Relaxed crystal structures

Ge5F12 (P21/c), relaxed in r2SCAN+rVV10:
{"group": "P2_1/c", "cell": {"a": 8.325, "b": 7.559, "c": 7.678, "beta": 93.79}, "sites": [["Ge", "2a", 0, 0, 0], ["Ge", "4e", 0.2014, 0.0623, 0.62], ["Ge", "4e", 0.3981, 0.6368, 0.6718], ["F", "4e", 0.047, 0.1344, 0.1836], ["F", "4e", 0.1394, 0.6661, 0.5888], ["F", "4e", 0.1654, 0.1036, 0.8896], ["F", "4e", 0.3347, 0.5617, 0.881], ["F", "4e", 0.3481, 0.6205, 0.2339], ["F", "4e", 0.3744, 0.2113, 0.6607]]}

GeOF2 (Cmc21), relaxed in r2SCAN+rVV10:
{"group": "Cmc2_1", "cell": {"a": 2.92, "b": 13.162, "c": 4.45}, "sites": [["Ge", "4a", 0, 0.1714, 0], ["O", "4a", 0, 0.2594, 0.329], ["F", "4a", 0, 0.0743, 0.7437], ["F", "4a", 0, 0.6078, 0.2026]]}

Ge3O4F4 (P2/m), relaxed in r2SCAN+rVV10:
{"group": "P2/m", "cell": {"a": 8.838, "b": 2.901, "c": 4.415, "beta": 89.79}, "sites": [["Ge", "1a", 0, 0, 0], ["Ge", "2n", 0.2424, 0.5, 0.4953], ["O", "2m", 0.1432, 0, 0.316], ["O", "2n", 0.1008, 0.5, 0.8148], ["F", "2m", 0.3318, 0, 0.7112], ["F", "2n", 0.3931, 0.5, 0.2507]]}

Ge3O4F4 (P2/m), relaxed in r2SCAN:
{"group": "P2/m", "cell": {"a": 9.028, "b": 2.905, "c": 4.44, "beta": 89.81}, "sites": [["Ge", "1a", 0, 0, 0], ["Ge", "2n", 0.2373, 0.5, 0.4957], ["O", "2m", 0.1406, 0, 0.316], ["O", "2n", 0.0985, 0.5, 0.8149], ["F", "2m", 0.3246, 0, 0.7113], ["F", "2n", 0.3861, 0.5, 0.2561]]}

Ge3C8F6 (R3), relaxed in r2SCAN+rVV10:
{"group": "R3", "cell": {"a": 4.914, "c": 36.695}, "sites": [["Ge", "3a", 0, 0, 0], ["Ge", "3a", 0, 0, 0.4018], ["Ge", "3a", 0, 0, 0.5982], ["F", "9b", 0.3332, 0.3585, 0.0396], ["F", "9b", 0.6668, 0.6415, 0.9604], ["C", "3a", 0, 0, 0.5], ["C", "9b", 0.5, 0.0001, 0.5], ["C", "3a", 0, 0, 0.8334], ["C", "9b", 0.8334, 0.6668, 0.5]]}

Ge3O4F4 (Cm), relaxed in r2SCAN+rVV10:
{"group": "Cm", "cell": {"a": 8.813, "b": 5.783, "c": 15.381, "beta": 101.25}, "sites": [["Ge", "2a", 0.0201, 0, 0.0719], ["Ge", "2a", 0.5197, 0, 0.0718], ["Ge", "4b", 0.3166, 0.2504, 0.2145], ["Ge", "4b", 0.2207, 0.25, 0.9271], ["Ge", "2a", 0.4202, 0, 0.7838], ["Ge", "2a", 0.9201, 0, 0.7851], ["Ge", "2a", 0.5859, 0, 0.4857], ["O", "2a", 0.2059, 0, 0.1572], ["O", "2a", 0.7055, 0, 0.1571], ["O", "4b", 0.945, 0.2499, 0.1299], ["O", "4b", 0.0937, 0.2501, 0.0136], ["O", "2a", 0.3339, 0, 0.9854], ["O", "2a", 0.8341, 0, 0.9851], ["O", "4b", 0.3488, 0.2492, 0.842], ["O", "2a", 0.1063, 0, 0.8691], ["O", "2a", 0.6066, 0, 0.8685], ["F", "2a", 0.4451, 0, 0.2657], ["F", "2a", 0.9448, 0, 0.2658], ["F", "4b", 0.2284, 0.25, 0.3042], ["F", "4b", 0.0127, 0.2485, 0.7326], ["F", "2a", 0.2706, 0, 0.6944], ["F", "2a", 0.7696, 0, 0.6962], ["F", "4b", 0.5283, 0.2409, 0.4262], ["F", "2a", 0.7807, 0, 0.5154], ["F", "2a", 0.4981, 0, 0.5742]]}

Ge3O4F4 (Pm), relaxed in r2SCAN+rVV10:
{"group": "Pm", "cell": {"a": 4.414, "b": 5.784, "c": 15.357, "beta": 98.08}, "sites": [["Ge", "1a", 0.0272, 0, 0.071], ["Ge", "1b", 0.027, 0.5, 0.0709], ["Ge", "2c", 0.5925, 0.2503, 0.2124], ["Ge", "2c", 0.4569, 0.25, 0.9274], ["Ge", "1a", 0.8849, 0, 0.7858], ["Ge", "1b", 0.883, 0.5, 0.7862], ["Ge", "1a", 0.1212, 0, 0.4759], ["O", "1a", 0.3832, 0, 0.1553], ["O", "1b", 0.3822, 0.5, 0.1554], ["O", "2c", 0.867, 0.25, 0.1288], ["O", "2c", 0.1857, 0.2499, 0.0133], ["O", "1a", 0.6719, 0, 0.9853], ["O", "1b", 0.6721, 0.5, 0.9854], ["O", "2c", 0.7295, 0.2499, 0.8431], ["O", "1a", 0.2399, 0, 0.8697], ["O", "1b", 0.2398, 0.5, 0.87], ["F", "1a", 0.8392, 0, 0.2636], ["F", "1b", 0.8372, 0.5, 0.2637], ["F", "2c", 0.3976, 0.2484, 0.301], ["F", "2c", 0.0805, 0.2514, 0.7351], ["F", "1a", 0.6036, 0, 0.6974], ["F", "1b", 0.6048, 0.5, 0.6966], ["F", "2c", 0.9847, 0.2441, 0.4245], ["F", "1a", 0.5072, 0, 0.4776], ["F", "1a", 0.0608, 0, 0.5819]]}

Ge3O4F4 (P21/c), relaxed in r2SCAN+rVV10:
{"group": "P2_1/c", "cell": {"a": 9.493, "b": 4.468, "c": 5.291, "beta": 94}, "sites": [["Ge", "2a", 0, 0, 0], ["Ge", "4e", 0.2518, 0.984, 0.7313], ["O", "4e", 0.0793, 0.3077, 0.2265], ["O", "4e", 0.1722, 0.8011, 0.0077], ["F", "4e", 0.3179, 0.2918, 0.9711], ["F", "4e", 0.4125, 0.8183, 0.7798]]}

Ge3O4F4 (P21/c), relaxed in r2SCAN+rVV10:
{"group": "P2_1/c", "cell": {"a": 19.059, "b": 4.447, "c": 5.294, "beta": 93.11}, "sites": [["Ge", "2a", 0, 0, 0], ["Ge", "2b", 0.5, 0, 0], ["Ge", "4e", 0.1255, 1.0021, 0.7279], ["Ge", "4e", 0.251, 0.983, 0.4523], ["O", "4e", 0.0386, 0.3046, 0.2238], ["O", "4e", 0.0869, 0.8057, 0.0035], ["O", "4e", 0.1652, 0.3058, 0.9525], ["O", "4e", 0.2111, 0.7998, 0.7294], ["F", "4e", 0.2844, 0.2884, 0.6931], ["F", "4e", 0.3307, 0.8132, 0.4941], ["F", "4e", 0.5382, 0.2533, 0.2551], ["F", "4e", 0.5756, 0.7968, 0.0168]]}

Ge3O4F4 (P21), relaxed in r2SCAN+rVV10:
{"group": "P2_1", "cell": {"a": 20.47, "b": 4.446, "c": 5.28, "beta": 87.11}, "sites": [["Ge", "2a", 0, -0.0171, 0.75], ["Ge", "2a", 0.1169, -0.0147, 0.4293], ["Ge", "2a", 0.1169, 0.4805, 0.9294], ["Ge", "2a", 0.2341, 0.9659, 0.1061], ["Ge", "2a", 0.2337, 0.5, 0.6056], ["Ge", "2a", 0.438, 0.4141, 0.7447], ["O", "2a", 0.0357, 0.2888, 0.9579], ["O", "2a", 0.0357, 0.1767, 0.4576], ["O", "2a", 0.0812, 0.7904, 0.7214], ["O", "2a", 0.0812, 0.6756, 0.2213], ["O", "2a", 0.1532, 0.2917, 0.6365], ["O", "2a", 0.1536, 0.1745, 0.1371], ["O", "2a", 0.1971, 0.7864, 0.4009], ["O", "2a", 0.1971, 0.6792, 0.9006], ["F", "2a", 0.2645, 0.2777, 0.3293], ["F", "2a", 0.2636, 0.1864, 0.8257], ["F", "2a", 0.3086, 0.8024, 0.1207], ["F", "2a", 0.3088, 0.6626, 0.6217], ["F", "2a", 0.415, 0.2854, 0.4624], ["F", "2a", 0.3848, 0.3102, -0.0182], ["F", "2a", 0.5144, 0.2923, 0.8007], ["F", "2a", 0.441, 0.7948, 0.7247]]}
